Relaxed structures: amorphous SiO2/HfO2 with an oxide layer of 75% Ba and 25% Mo

Each slab has the added oxide between SiO2 below and HfO2 above. Learned potentials melted, quenched and relaxed it. DFT then relaxed only its middle, for up to 12 steps.

A slab (Ba6Hf24Mo2O108Si24), relaxed in r2SCAN:
164
Lattice="10.5 0 0 0 10.5 0 0 0 30" pbc="T T F"
O 5.556 5.339 5.316
O 2.915 6.08 5.343
O 4.749 7.971 5.437
O 3.831 10.454 5.356
O 6.627 9.704 5.46
O 1.243 9.675 5.59
Si 4.431 6.442 5.822
O 7.293 3.114 5.868
O 9.223 9.119 5.858
Si 5.069 9.499 5.895
O 1.045 4.351 5.977
O 0.517 7.113 5.975
Si 2.395 0.167 6.154
O 1.891 1.73 6.209
Si 1.555 5.878 6.233
O 9.864 2.401 6.28
Si 6.113 4.17 6.315
Si 0.204 8.68 6.367
Si 7.862 9.688 6.536
Si 0.844 2.901 6.713
Si 8.362 2.306 6.846
O 4.822 3.277 6.787
O 8.015 0.734 7.025
O 4.457 6.346 7.436
O 5.171 9.845 7.495
O 2.683 10.059 7.641
O 6.718 4.893 7.653
O 1.917 5.953 7.814
O 7.599 8.615 7.751
O 0.293 8.938 7.974
O 8.348 3.036 8.317
O 0.941 3.118 8.327
Si 4.509 2.993 8.367
Si 3.371 5.82 8.499
Si 4.021 10.445 8.476
O 3.85 1.557 8.566
Si 7.117 3.914 8.897
O 3.652 4.265 8.916
O 5.886 2.919 9.216
Si 7.713 8.521 9.368
Si 0.083 9.1 9.56
O 6.87 7.227 9.812
Si 0.836 2.978 9.901
O 3.478 6.631 9.874
O 9.253 8.219 9.879
O 3.938 9.702 9.901
O 10.124 0.098 9.958
O 7.093 9.857 10.058
O 1.814 1.725 10.315
O 7.419 4.727 10.257
O 1.448 8.793 10.416
O 9.862 2.585 10.493
O 1.347 4.285 10.69
Si 6.981 6.121 10.974
Si 2.893 9.235 11.049
Si 9.722 1.104 11.155
Si 3.919 6.483 11.42
O 5.467 6.046 11.609
Si 7.012 10.278 11.656
O 8.323 0.778 11.844
Si 1.904 1.378 11.895
O 3.565 8.019 11.945
O 2.727 10.496 12.096
O 5.729 0.493 12.239
O 8.037 6.429 12.157
Si 1.845 4.327 12.255
O 3.12 5.363 12.261
O 0.354 1.109 12.371
O 7.178 8.85 12.434
O 2.497 2.751 12.559
O 0.757 4.665 13.313
Si 7.864 7.622 13.295
Ba 5.213 2.515 13.644
O 9.284 8.129 13.895
O 6.834 7.137 14.421
Ba 5.143 9.095 14.469
Ba 10.159 2.919 14.758
O 7.495 2.72 14.869
O 7.799 10.041 14.897
O 0.653 9.623 14.963
O 2.519 2.037 15.44
Mo 9.51 9.372 15.424
O 5.49 0.885 15.632
O 4.281 4.293 15.804
O 1.427 4.551 16.02
Hf 7.361 1.242 16.077
Ba 6.987 5.308 16.22
Ba 1.568 7.13 16.21
Mo 2.775 3.518 16.33
O 9.419 0.503 16.469
O 9.555 8.087 16.649
O 9.159 4.269 16.716
O 3.726 8.266 16.801
Ba 4.106 0.619 17.787
O 7.707 1.817 18.016
O 2.727 3.063 18.091
O 5.376 2.847 18.444
O 3.015 5.946 18.448
O 5.585 5.957 18.466
O 0.33 6.203 18.464
O 8.268 6.249 18.47
O 5.626 9.26 18.465
O 8.269 9.517 18.549
O 0.014 2.564 18.593
Hf 9.538 4.504 18.574
Hf 4.368 7.67 18.574
O 0.33 9.598 18.564
Hf 9.405 0.748 18.754
Hf 9.437 7.893 18.918
Hf 4.272 4.378 19.037
O 2.765 8.127 19.742
O 2.579 0.872 19.803
O 7.953 4.14 19.817
Hf 6.753 2.406 19.917
Hf 1.485 2.569 20.031
Hf 1.631 6.072 20.025
Hf 6.817 9.578 20.048
Hf 6.934 6.078 20.069
Hf 1.553 9.684 20.127
O 8.068 0.846 20.282
O 2.761 4.236 20.366
O 0.271 4.441 20.432
O 8.04 7.819 20.406
O 0.176 0.841 20.536
O 5.535 0.779 20.463
O 5.488 7.681 20.491
O 0.294 7.79 20.524
O 5.543 4.371 20.578
O 1.397 2.563 22.167
O 6.647 2.563 22.165
O 1.398 6.063 22.169
O 6.648 6.064 22.166
O 1.401 9.558 22.171
O 6.649 9.561 22.167
O 4.12 2.571 22.36
O 9.37 2.562 22.359
O 4.119 6.073 22.363
O 9.371 6.066 22.363
O 4.12 9.568 22.362
O 9.372 9.562 22.362
Hf 5.236 0.819 22.648
Hf 10.486 0.813 22.649
Hf 5.235 4.322 22.648
Hf 10.485 4.314 22.649
Hf 5.238 7.82 22.651
Hf 10.489 7.814 22.654
Hf 7.898 2.562 23.749
Hf 2.65 2.569 23.751
Hf 2.65 6.069 23.755
Hf 7.901 6.063 23.752
Hf 2.653 9.567 23.756
Hf 7.901 9.562 23.752
O 1.355 0.819 24.124
O 6.603 0.817 24.123
O 1.354 4.319 24.125
O 6.604 4.317 24.123
O 1.359 7.814 24.13
O 6.609 7.815 24.125
O 3.796 0.82 24.173
O 9.046 0.813 24.173
O 3.796 4.321 24.175
O 9.045 4.311 24.172
O 3.802 7.821 24.181
O 9.05 7.815 24.18

A slab (Ba6Hf24Mo2O108Si24), relaxed in r2SCAN:
164
Lattice="10.5 0 0 0 10.5 0 0 0 30" pbc="T T F"
O 7.792 6.409 5.363
O 9.318 0.576 5.477
O 6.5 4.325 5.516
O 5.131 6.697 5.471
O 0.735 9.336 5.501
O 4.4 3.028 5.553
O 9.634 3.344 5.647
O 1.735 3.892 5.738
O 7.236 1.981 5.802
O 2.828 7.731 5.76
Si 6.416 5.857 5.938
O 10.344 5.91 5.854
Si 8.843 1.992 6.137
Si 5.953 2.95 6.118
O 9.013 8.357 6.117
Si 9.833 9.723 6.213
Si 0.259 4.372 6.258
Si 9.035 6.769 6.319
Si 2.049 9.017 6.358
Si 3.193 3.701 6.466
O 2.794 10.474 6.466
Si 3.943 6.858 6.574
O 3.531 5.275 6.947
O 3.059 2.506 7.589
O 6.294 5.914 7.567
O 9.304 1.963 7.706
O 5.747 2.725 7.707
Si 2.815 0.906 7.818
O 4.352 7.884 7.81
O 1.593 8.544 7.841
O 9.842 10.011 7.813
O 0.318 4.396 7.885
O 8.743 6.346 7.891
Si 10.226 0.905 8.54
O 1.346 0.961 8.509
O 3.918 0.04 8.704
Si 7.461 5.685 8.669
O 1.552 6.411 8.937
O 7.516 4.09 8.986
Si 4.283 8.933 9.05
Si 6.234 3.112 9.206
Si 0.719 5.075 9.264
Si 1.55 7.964 9.524
O 7.129 6.562 9.946
O 5.681 8.815 9.875
O 6.578 1.769 10.05
O 3.044 8.529 10.015
O 9.713 0.822 10.068
O 1.501 3.939 10.134
O 5.122 3.921 10.105
O 0.45 9.154 10.055
O 8.281 8.995 10.16
O 10.009 5.537 10.285
Si 6.995 8.062 10.506
Si 9.586 9.785 10.648
Ba 2.192 0.595 11.233
O 1.28 7.291 11.216
Si 6.033 1.354 11.536
O 4.654 0.561 11.599
Si 0.15 6.233 11.624
Si 4.765 3.889 11.709
Si 1.61 3.731 11.761
O 3.221 3.428 11.893
O 6.917 7.837 12.087
O 7.149 0.431 12.297
O 0.918 2.434 12.344
O 9.637 10.015 12.281
O 5.776 2.768 12.364
O 0.913 5.041 12.484
O 4.92 5.282 12.497
O 9.549 7.002 12.525
O 7.819 5.087 13.183
Si 8.37 10.435 13.321
Ba 5.204 9.296 13.423
O 3.306 7.444 13.542
Mo 7.862 6.737 13.565
Mo 4.281 6.123 14.137
Ba 0.76 8.365 14.148
O 8 9.087 14.131
O 6.044 6.824 14.262
O 8.597 1.119 14.352
O 3.184 4.649 14.424
Ba 10.302 2.842 14.725
O 8.713 6.765 15.09
O 1.426 0.255 15.284
Ba 6.358 1.826 15.827
O 1.184 6.267 15.788
O 5.002 9.798 15.799
O 4.182 6.394 15.926
Hf 2.774 4.868 16.388
O 8.43 2.971 16.796
O 1.33 3.549 16.773
O 4.237 3.582 16.904
O 0.678 8.607 16.863
Ba 8.354 8.635 16.999
Hf 1.526 10.454 17.14
Si 0.949 7.02 17.196
Hf 5.01 9.162 17.616
O 6.568 10.454 17.769
O 2.322 6.473 17.964
O 10.109 6.656 18.033
O 3.071 9.492 18.004
O 10.495 1.081 18.06
O 6.158 7.552 18.078
O 2.739 1.517 18.327
O 6.294 2.394 18.619
Hf 1.07 2.858 18.639
Hf 8.167 3.263 18.637
Hf 4.391 3.141 18.836
O 7.708 5.116 19.047
O 10.047 4.013 19.295
O 2.531 4.086 19.316
O 4.894 4.948 19.463
O 8.326 9.875 19.616
Hf 6.651 0.53 19.698
Hf 6.301 6.443 19.71
O 4.924 9.9 19.691
O 1.205 9.762 19.828
Hf 3.053 0.188 19.902
Hf 9.688 5.946 19.851
Hf 2.935 5.997 19.894
Hf 10.048 0.3 19.98
O 8.286 1.878 20.252
O 1.038 1.829 20.42
O 4.431 1.815 20.39
O 1.069 6.699 20.365
O 4.468 7.23 20.376
O 8.146 7.153 20.389
O 2.854 0.621 22.011
O 6.355 0.621 22.013
O 9.857 0.62 22.011
O 2.857 5.872 22.003
O 6.358 5.872 22.005
O 9.857 5.871 22.003
O 2.853 3.146 22.198
O 6.355 3.148 22.201
O 9.857 3.147 22.201
O 2.861 8.4 22.2
O 6.36 8.401 22.197
O 9.856 8.398 22.201
Hf 1.105 2.029 22.493
Hf 4.604 2.032 22.491
Hf 8.105 2.032 22.492
Hf 1.109 7.284 22.484
Hf 4.61 7.284 22.484
Hf 8.107 7.283 22.487
Hf 2.856 4.62 23.587
Hf 6.356 4.62 23.588
Hf 9.858 4.619 23.588
Hf 2.859 9.867 23.594
Hf 6.358 9.867 23.595
Hf 9.857 9.867 23.595
O 1.104 0.66 23.969
O 4.602 0.664 23.967
O 8.108 0.662 23.967
O 1.107 3.47 24.018
O 4.604 3.474 24.013
O 8.105 3.472 24.016
O 1.105 5.912 23.956
O 4.607 5.915 23.958
O 8.109 5.913 23.96
O 1.109 8.718 24.014
O 4.612 8.72 24.016
O 8.105 8.719 24.019

A slab (Ba6Hf24Mo2O108Si24), relaxed in r2SCAN:
164
Lattice="10.5 0 0 0 10.5 0 0 0 30" pbc="T T F"
O 3.676 7.601 5.213
O 3.082 10.198 5.347
O 5.307 5.463 5.428
O 2.122 2.226 5.51
O 2.661 4.949 5.503
O 0.123 4.007 5.705
O 5.762 9.239 5.72
Si 3.829 6.07 5.81
O 0.396 0.261 5.938
Si 4.127 9.036 5.892
O 7.866 4.524 5.962
O 7.292 7.121 5.953
O 8.358 9.813 6.017
Si 1.979 0.696 6.085
O 8.884 2.026 6.063
Si 1.704 3.715 6.066
Si 6.698 5.622 6.309
Si 9.169 3.607 6.387
Si 7.172 8.71 6.386
Si 9.377 0.523 6.515
O 3.804 6.419 7.393
O 4.008 9.13 7.509
O 2.336 0.606 7.68
O 1.901 3.538 7.669
O 6.119 5.39 7.861
O 9.402 3.874 7.972
O 7.287 8.563 8.02
O 9.405 0.626 8.142
O 8.967 6.445 8.256
Si 3.455 10.267 8.504
Si 4.685 5.792 8.584
Si 9.754 5.168 8.877
O 0.86 5.498 8.929
Si 8.414 7.812 8.93
O 4.608 0.813 9.027
Si 2.042 4.386 9.032
O 3.651 4.662 9.092
O 9.711 8.784 9.15
Si 9.378 10.324 9.534
O 5.039 6.604 9.929
O 2.868 9.639 9.879
O 6.714 2.119 10.092
O 7.851 10.262 10.112
Si 5.167 1.607 10.301
O 2.465 7.025 10.312
O 9.192 5.044 10.425
O 7.869 7.363 10.385
O 1.854 3.71 10.501
O 10.232 0.478 10.737
O 4.263 2.742 10.897
Si 3.862 6.542 11.05
Si 2.595 8.512 10.984
Si 7.22 0.885 11.068
Si 8.61 6.3 11.4
O 5.652 0.54 11.519
Si 3.108 3.631 11.604
O 3.724 5.163 11.832
O 10.07 6.972 11.853
O 3.925 7.975 11.908
O 1.389 8.92 11.927
O 8.218 1.189 12.275
Si 9.746 0.504 12.351
O 7.77 5.947 12.672
Si 0.101 8.244 12.669
O 9.499 9.424 12.77
O 2.588 2.962 12.901
Ba 0.096 3.771 13.05
O 0.133 1.346 13.3
O 0.613 7.75 14.13
Ba 5.917 7.568 14.215
Ba 4.428 1.404 14.266
O 4.18 4.411 14.804
O 2.443 9.967 14.835
O 1.476 4.943 14.9
Mo 1.94 8.387 15.332
O 3.385 7.433 15.494
O 2.42 2.306 15.57
O 6.318 3.171 15.597
O 5.78 9.876 15.705
O 8.273 1.33 15.805
Mo 2.543 4.011 15.943
Si 5.372 4.502 15.924
O 6.216 5.845 15.934
Si 7.587 2.627 16.52
O 1.133 8.592 16.856
Hf 7.2 10.422 16.922
Ba 0.594 0.885 17.034
O 8.555 3.786 17.011
Ba 8.906 6.313 16.959
O 8.379 8.925 17.097
O 4.325 4.155 17.169
O 1.515 4 17.368
O 6.981 1.941 17.874
Ba 4.665 8.327 18.229
O 7.005 7.126 18.797
O 6.676 10 18.89
O 2.51 10.142 18.884
O 10.073 2.247 18.977
O 2.865 2.307 19.021
O 2.575 7.375 18.977
O 6.459 4.428 19.089
O 9.928 4.795 19.114
O 9.968 7.469 19.051
O 9.978 10.042 19.099
Hf 8.31 3.464 19.271
Hf 4.539 3.621 19.325
O 2.899 4.792 19.342
Hf 8.276 8.612 19.404
Hf 1.217 3.522 19.517
Hf 1.153 8.655 19.491
O 4.954 1.922 20.305
Hf 2.953 0.778 20.482
O 8.058 1.899 20.525
Hf 6.515 6.033 20.538
O 4.809 7.105 20.5
Hf 9.945 0.872 20.619
Hf 6.385 0.581 20.653
Hf 9.951 6.116 20.698
Hf 2.98 6.266 20.665
O 1.203 1.967 20.874
O 8.232 4.641 21.02
O 8.216 7.236 20.966
O 1.146 7.291 21.032
O 4.651 10.02 21.044
O 4.742 4.635 21.08
O 1.098 4.723 21.129
O 8.194 9.908 21.064
O 1.201 9.963 21.094
O 2.94 0.59 22.74
O 6.44 0.592 22.735
O 9.931 0.592 22.737
O 2.942 5.841 22.745
O 6.444 5.844 22.747
O 9.933 5.842 22.748
O 2.944 3.312 22.933
O 6.441 3.315 22.939
O 9.939 3.316 22.936
O 2.943 8.562 22.936
O 6.446 8.562 22.939
O 9.942 8.562 22.936
Hf 1.192 4.429 23.225
Hf 4.693 4.429 23.227
Hf 8.19 4.432 23.23
Hf 1.192 9.677 23.222
Hf 4.695 9.676 23.22
Hf 8.192 9.678 23.22
Hf 2.942 1.84 24.323
Hf 6.441 1.838 24.323
Hf 9.938 1.841 24.322
Hf 2.943 7.092 24.328
Hf 6.444 7.091 24.333
Hf 9.941 7.092 24.332
O 1.185 0.544 24.693
O 4.694 0.542 24.693
O 8.187 0.545 24.694
O 1.193 2.985 24.746
O 1.193 5.795 24.7
O 4.693 5.794 24.702
O 8.19 5.795 24.71
O 4.689 2.984 24.753
O 8.19 2.987 24.753
O 1.193 8.238 24.751
O 4.693 8.237 24.75
O 8.195 8.24 24.755

A slab (Ba6Hf24Mo2O108Si24), relaxed in r2SCAN:
164
Lattice="10.5 0 0 0 10.5 0 0 0 30" pbc="T T F"
O 2.317 4.683 5.282
O 10.159 4.002 5.445
O 4.77 3.497 5.476
O 4.715 6.122 5.553
O 7.372 3.883 5.835
Si 3.841 4.795 5.875
O 1.594 2.268 6.056
Si 1.159 3.825 6.071
O 6.919 7.622 6.087
O 6.469 1.469 6.308
O 2.811 0.039 6.428
Si 6.066 3.047 6.359
Si 8.874 3.632 6.396
O 8.157 9.908 6.429
Si 5.41 7.195 6.563
O 4.389 8.449 6.631
O 8.982 2.022 6.69
O 9.612 7.793 6.843
Si 7.846 0.887 6.985
Si 8.081 8.376 6.97
Si 2.26 1.358 7.205
Si 3.17 9.232 7.322
O 3.602 4.779 7.474
O 1.856 8.238 7.488
O 1.033 4.197 7.658
O 8.996 4.578 7.719
O 5.712 3.369 7.931
O 3.384 2.216 8.017
Si 0.318 7.854 7.964
O 5.585 6.609 8.078
O 1.217 0.791 8.308
Si 4.162 3.597 8.416
O 7.567 8.204 8.53
O 7.768 0.681 8.571
Si 10.361 4.846 8.572
O 0.245 6.421 8.738
O 3.718 9.927 8.698
O 10.392 9.069 8.94
Si 6.365 7.392 9.252
Si 0.635 10.428 9.551
O 5.603 0.845 9.965
Si 7.192 1.233 9.956
O 3.988 3.88 9.992
O 10.078 4.068 9.951
O 5.558 8.588 10
Si 4.713 9.952 9.974
O 7.566 2.816 10.121
O 10.003 0.831 10.227
O 6.573 6.148 10.229
O 2.118 5.808 10.679
O 1.626 10.041 10.791
Si 8.819 3.601 10.874
Si 3.14 4.746 11.149
O 7.757 0.542 11.344
O 4.055 10.025 11.449
O 8.229 7.651 11.488
O 8.3 4.897 11.619
Si 7.467 6.278 11.577
Si 9.347 0.94 11.709
Ba 0.259 7.332 11.717
O 9.34 2.547 11.982
O 2.448 3.494 12.072
O 4.316 5.226 12.168
Si 2.568 9.868 12.179
Ba 4.893 2.288 12.621
O 10.013 0.103 12.849
O 6.551 6.251 12.897
O 2.212 8.533 12.918
O 0.111 4.971 13.025
O 2.75 0.604 13.267
Ba 6.782 8.95 13.396
Mo 1.238 3.773 13.53
Si 5.202 5.553 13.508
O 9.324 7.92 14.028
O 0.404 2.371 14.186
O 5.473 4.12 14.182
O 4.678 6.671 14.514
O 2.022 4.577 14.826
Hf 10.118 0.432 14.945
Si 3.069 0.818 14.926
O 3.691 2.293 14.968
O 8.274 10.171 15.003
Ba 2.164 7.134 15.339
O 4.243 10.26 15.382
O 7.141 7.493 15.594
O 1.718 0.504 15.728
O 6.431 1.762 15.78
Mo 8.934 8.022 15.76
O 0.168 9.178 15.895
Hf 5.281 3.259 16.215
O 9.412 1.56 16.369
O 9.793 6.642 16.388
Hf 5.568 6.549 16.548
O 6.509 4.791 16.585
O 3.85 5.306 16.679
Ba 9.156 4.117 16.818
O 4.199 8.107 16.75
Si 4.501 9.674 16.941
Hf 7.672 0.832 17.109
O 8.433 9.117 17.215
Hf 1.356 9.722 17.537
O 5.949 10.031 17.572
O 3.303 10.245 17.885
O 4.324 2.983 18.013
O 7.421 2.551 18.143
O 1.224 7.856 18.224
Hf 3.145 4.518 18.318
O 1.286 3.879 18.386
O 6.201 7.143 18.398
O 0.352 0.382 18.576
Hf 7.474 8.778 19.03
O 8.252 0.084 19.253
O 9.144 4.541 19.295
O 3.738 5.911 19.555
O 8.952 7.672 19.621
Hf 0.316 7.341 19.949
Hf 7.517 3.384 20.014
Ba 4.046 1.004 20.147
Hf 0.241 3.689 20.115
Hf 5.341 6.789 20.214
Hf 9.981 0.451 20.359
O 9.186 2.287 20.457
O 6.098 8.713 20.538
O 6.45 5.252 20.584
O 0.948 5.52 20.643
O 1.121 1.854 20.654
O 6.274 2.047 20.703
O 0.73 9.11 20.678
O 2.65 0.183 22.286
O 7.902 0.176 22.294
O 2.648 3.684 22.29
O 7.899 3.681 22.293
O 2.644 7.192 22.288
O 7.896 7.18 22.292
O 0.125 0.183 22.481
O 5.376 0.182 22.486
O 0.123 3.684 22.482
O 5.376 3.683 22.487
O 0.12 7.185 22.481
O 5.371 7.183 22.484
Hf 1.241 1.934 22.771
Hf 6.491 1.932 22.779
Hf 1.237 5.436 22.772
Hf 6.488 5.434 22.778
Hf 1.24 8.934 22.77
Hf 6.489 8.932 22.777
Hf 3.903 0.181 23.871
Hf 9.158 0.18 23.873
Hf 3.904 3.682 23.874
Hf 9.156 3.681 23.875
Hf 3.901 7.184 23.872
Hf 9.153 7.182 23.874
O 2.612 1.935 24.243
O 7.865 1.934 24.249
O 2.608 5.438 24.243
O 7.862 5.434 24.248
O 2.611 8.939 24.244
O 5.052 1.932 24.3
O 10.305 1.931 24.294
O 5.049 5.433 24.3
O 10.302 5.433 24.297
O 5.051 8.93 24.299
O 7.862 8.932 24.25
O 10.304 8.933 24.297

A slab (Ba6Hf24Mo2O108Si24), relaxed in r2SCAN:
164
Lattice="10.5 0 0 0 10.5 0 0 0 30" pbc="T T F"
O 1.498 8.148 5.206
O 4.139 8.991 5.335
O 9.318 9.075 5.308
O 3.448 6.298 5.626
O 6.758 9.815 5.575
Si 2.994 7.885 5.809
Si 0.307 8.926 5.997
O 0.81 10.486 6.1
Si 8.231 9.89 6.234
Si 5.265 9.789 6.261
O 5.073 0.924 6.436
O 8.931 0.849 6.625
O 4.364 3.748 6.666
O 0.397 2.699 6.878
Si 3.603 5.219 6.886
Si 0.012 1.104 6.988
Si 4.455 2.186 7.273
O 2.082 4.79 7.317
O 2.825 8.132 7.416
O 10.45 8.149 7.415
O 2.952 1.601 7.471
O 5.263 8.869 7.639
O 8.076 9.159 7.667
Si 1.056 3.74 7.987
O 4.382 6.175 7.994
O 8.307 6.559 8.086
Si 9.045 8.014 8.245
Si 4.171 7.804 8.275
O 0.596 0.721 8.487
O 5.297 2.321 8.672
Si 2.056 1.378 8.805
O 6.665 4.502 8.787
O 10.365 4.466 8.793
O 1.781 2.925 9.204
Si 7.431 5.878 9.32
Si 5.931 3.382 9.738
O 4.045 8.129 9.838
O 9.36 8.507 9.785
O 3.005 0.705 9.89
O 0.476 6.524 9.858
O 6.55 6.977 10.045
Si 10.174 5.157 10.231
O 1.542 8.837 10.257
O 8.57 5.382 10.421
Si 0.209 7.952 10.525
Ba 6.691 9.549 10.488
O 7.074 2.557 10.572
O 4.808 3.918 10.786
Si 2.965 8.521 10.975
O 9.497 1.849 11.408
Si 2.936 0.711 11.53
O 0.217 4.534 11.582
O 1.358 0.518 11.823
O 3.646 9.757 11.795
Si 7.995 2.31 11.891
O 3.837 1.872 12.136
O 2.713 7.375 12.071
O 0.052 7.644 12.1
Si 4.066 3.526 12.269
O 2.587 4.135 12.45
Si 0.116 1.317 12.492
O 7.905 9.011 12.516
O 7.345 1.028 12.657
Ba 6.72 6.133 12.845
O 8.064 3.598 12.859
Si 0.994 4.234 13.014
Si 1.363 7.268 13.002
O 0.895 2.509 13.216
O 5.037 3.968 13.441
O 9.764 0.333 13.482
Si 8.167 10.267 13.46
O 1.411 5.849 13.69
O 1.263 8.44 14.118
O 10.289 4.3 14.203
Si 8.704 3.975 14.393
O 2.895 0.447 14.69
O 8.052 5.367 14.797
O 6.42 7.742 14.825
O 7.59 10.209 14.942
O 3.81 8.192 15.198
Mo 2.516 9.327 15.206
O 8.542 2.742 15.38
Ba 6.031 1.934 15.511
Ba 3.688 5.448 15.922
Ba 0.412 1.915 16.09
Ba 10.159 6.356 16.237
Mo 6.727 8.726 16.205
O 5.43 9.967 16.577
O 1.663 9.381 16.736
O 5.212 3.836 16.791
O 1.579 4.194 16.75
O 8.489 8.602 16.822
O 6.118 7.705 17.566
O 10.494 0.011 18.537
O 7.071 2.53 18.497
O 10.362 2.712 18.512
O 0.08 7.927 18.512
O 3.38 7.966 18.496
O 3.399 2.714 18.564
O 3.499 5.243 18.568
O 10.211 5.244 18.562
O 3.398 10.483 18.61
Hf 5.231 3.824 18.738
Hf 1.74 3.928 18.737
O 7.022 5.112 18.655
Hf 5.046 9.235 18.744
O 7.027 10.128 18.678
Hf 8.908 9.226 18.787
Hf 1.734 9.148 18.946
Hf 8.65 3.812 19.044
O 8.52 7.624 19.949
Hf 6.957 1.185 20.077
Hf 10.468 1.334 20.128
Hf 3.434 1.36 20.102
Hf 10.449 6.534 20.086
Hf 3.475 6.565 20.066
O 5.304 7.688 20.117
Hf 6.88 6.412 20.155
O 1.66 2.443 20.311
O 5.249 2.358 20.253
O 1.716 7.687 20.387
O 8.686 2.405 20.468
O 1.644 5.187 20.45
O 5.182 10.366 20.508
O 8.787 10.371 20.543
O 5.178 5.149 20.555
O 8.701 5.142 20.629
O 1.664 10.407 20.567
O 3.434 1.032 22.222
O 6.953 1.034 22.227
O 10.449 1.04 22.227
O 3.45 6.285 22.225
O 6.932 6.288 22.227
O 10.45 6.289 22.222
O 3.443 3.756 22.408
O 6.938 3.762 22.414
O 10.444 3.766 22.424
O 3.447 9.008 22.416
O 6.95 9.012 22.424
O 10.449 9.012 22.414
Hf 1.697 4.879 22.706
Hf 5.189 4.881 22.709
Hf 8.691 4.877 22.707
Hf 1.697 10.13 22.707
Hf 5.197 10.123 22.706
Hf 8.7 10.131 22.713
Hf 3.441 2.292 23.803
Hf 6.941 2.295 23.805
Hf 10.445 2.293 23.811
Hf 3.446 7.542 23.809
Hf 6.945 7.541 23.811
Hf 10.449 7.545 23.805
O 1.693 1.001 24.183
O 5.191 1.001 24.169
O 8.699 1.003 24.184
O 1.698 3.444 24.234
O 5.188 3.442 24.234
O 8.687 3.442 24.233
O 5.191 6.249 24.188
O 1.698 6.252 24.177
O 8.694 6.252 24.173
O 1.696 8.694 24.235
O 5.195 8.691 24.236
O 8.701 8.692 24.236

A slab (Ba6Hf24Mo2O108Si24), relaxed in r2SCAN:
164
Lattice="10.5 0 0 0 10.5 0 0 0 30" pbc="T T F"
O 9.98 6.447 5.21
O 8.835 9.25 5.231
O 8.344 1.584 5.638
O 1.002 4.284 5.557
Si 9.176 7.733 5.849
O 4.013 0.08 6.012
O 3.7 4.014 5.974
O 8.813 4.104 5.952
O 7.734 7.048 6.041
O 5.351 8.254 6.005
O 2.123 1.965 6.077
Si 10.143 5.045 6.051
Si 8.335 0.041 6.16
O 6.27 3.27 6.222
Si 2.203 3.553 6.382
O 1.362 9.98 6.436
Si 7.845 2.907 6.473
O 6.756 10.362 6.499
O 5.545 5.747 6.592
Si 5.262 9.753 6.628
Si 2.582 0.539 6.665
Si 6.294 7.138 6.722
Si 5.084 4.227 6.79
O 10.095 8.07 7.146
O 9.394 0.018 7.415
Si 0.196 9.522 7.501
O 10.331 5.324 7.653
O 1.98 3.914 7.97
O 7.871 2.614 8.088
O 4.989 9.603 8.215
O 2.798 0.661 8.264
O 6.611 7.559 8.269
O 4.756 4.007 8.36
Si 0.583 4.335 8.7
O 10.26 2.956 8.873
Si 6.617 3.638 8.891
O 7.348 5.012 8.896
O 0.914 9.46 8.95
Si 5.837 8.674 9.227
Si 1.942 0.103 9.539
O 9.136 0.47 9.948
Si 10.03 1.816 10.012
Ba 8.688 6.706 10.049
O 7.057 9.426 9.954
O 0.812 5.159 10.078
O 1.049 1.259 10.29
O 6.518 2.779 10.275
O 4.849 8.121 10.373
O 2.873 9.864 10.594
O 2.419 7.224 10.777
Si 8.149 10.126 10.955
O 9.194 2.64 11.193
Si 3.435 8.441 11.174
Si 1.621 5.93 11.343
Si 7.54 2.389 11.458
O 6.8 5.96 11.593
O 7.389 0.816 11.825
O 8.762 8.966 11.838
O 2.631 4.826 11.977
O 0.418 6.334 12.33
O 7.286 3.409 12.68
O 3.702 8.654 12.721
Si 6.599 4.917 12.758
O 3.652 2.45 12.879
Si 3.573 4.005 13.078
O 5.04 4.79 13.217
Ba 6.132 8.105 13.345
Ba 10.184 4.141 13.393
O 7.647 5.594 13.88
Ba 10.164 8.219 14.261
Ba 3.518 0.41 14.415
O 2.716 4.309 14.471
O 8.017 9.819 14.588
O 5.975 1.118 15.074
Si 7.781 5.849 15.501
O 4.646 8.529 15.597
Mo 7.359 0.385 15.807
O 10.479 3.76 15.769
O 9.348 6.057 15.798
O 7.137 7.307 15.752
Si 2.787 3.592 15.937
O 0.173 10.402 15.944
O 2.068 2.126 16
O 1.412 6.903 15.998
O 6.985 4.592 16.103
O 8.579 1.629 16.31
O 4.379 3.309 16.314
Hf 3.227 7.624 16.546
O 4.751 6.116 16.579
Hf 0.068 2.046 16.733
O 2.44 9.503 16.864
O 2.231 4.593 17.045
Hf 0.431 5.426 17.019
O 6.735 9.815 17.092
Mo 5.481 4.489 17.308
Si 0.904 9.801 17.271
Hf 6.075 7.818 17.404
O 0.253 8.555 18.073
O 0.762 0.67 18.231
O 6.639 5.978 18.209
O 0.122 3.268 18.343
O 6.404 3.271 18.282
O 4.156 7.955 18.335
O 4.294 4.68 18.687
O 0.266 5.963 18.989
Ba 3.893 1.589 19.139
O 7.189 8.189 19.124
O 7.488 0.979 19.349
O 8.595 4.586 20.018
Hf 0.304 7.884 19.982
Hf 7.304 2.877 20.136
Hf 7.297 6.173 20.101
O 1.887 9.629 20.113
Hf 0.213 4.048 20.16
Hf 3.741 8.622 20.234
O 5.237 9.889 20.219
Hf 0.39 0.625 20.251
O 9.479 9.671 20.322
Hf 7.331 9.82 20.268
O 2.149 4.497 20.395
O 6.003 4.651 20.593
Hf 3.998 5.12 20.64
O 1.818 1.919 20.723
O 9.398 2.147 20.702
O 5.2 7.037 20.731
O 2.22 7.176 20.721
O 5.604 2.095 20.828
O 9.07 7.118 20.777
O 0.329 3.387 22.348
O 3.828 3.386 22.352
O 7.333 3.39 22.354
O 0.334 8.636 22.361
O 3.843 8.639 22.359
O 7.339 8.641 22.364
O 0.334 0.862 22.543
O 3.834 0.863 22.549
O 0.334 6.115 22.547
O 3.834 6.116 22.547
O 7.335 0.867 22.555
O 7.334 6.117 22.554
Hf 2.083 1.981 22.833
Hf 5.583 1.981 22.84
Hf 9.086 1.982 22.837
Hf 2.085 7.232 22.841
Hf 5.586 7.233 22.846
Hf 9.086 7.235 22.847
Hf 0.332 4.645 23.931
Hf 3.831 4.646 23.933
Hf 7.333 4.647 23.938
Hf 0.336 9.9 23.939
Hf 3.836 9.898 23.941
Hf 7.336 9.899 23.945
O 2.081 3.356 24.302
O 5.582 3.356 24.307
O 9.083 3.357 24.305
O 2.088 8.607 24.31
O 5.586 8.609 24.315
O 9.086 8.608 24.319
O 2.083 0.549 24.364
O 5.582 0.549 24.369
O 9.089 0.55 24.366
O 2.083 5.796 24.362
O 5.58 5.795 24.369
O 9.085 5.797 24.366
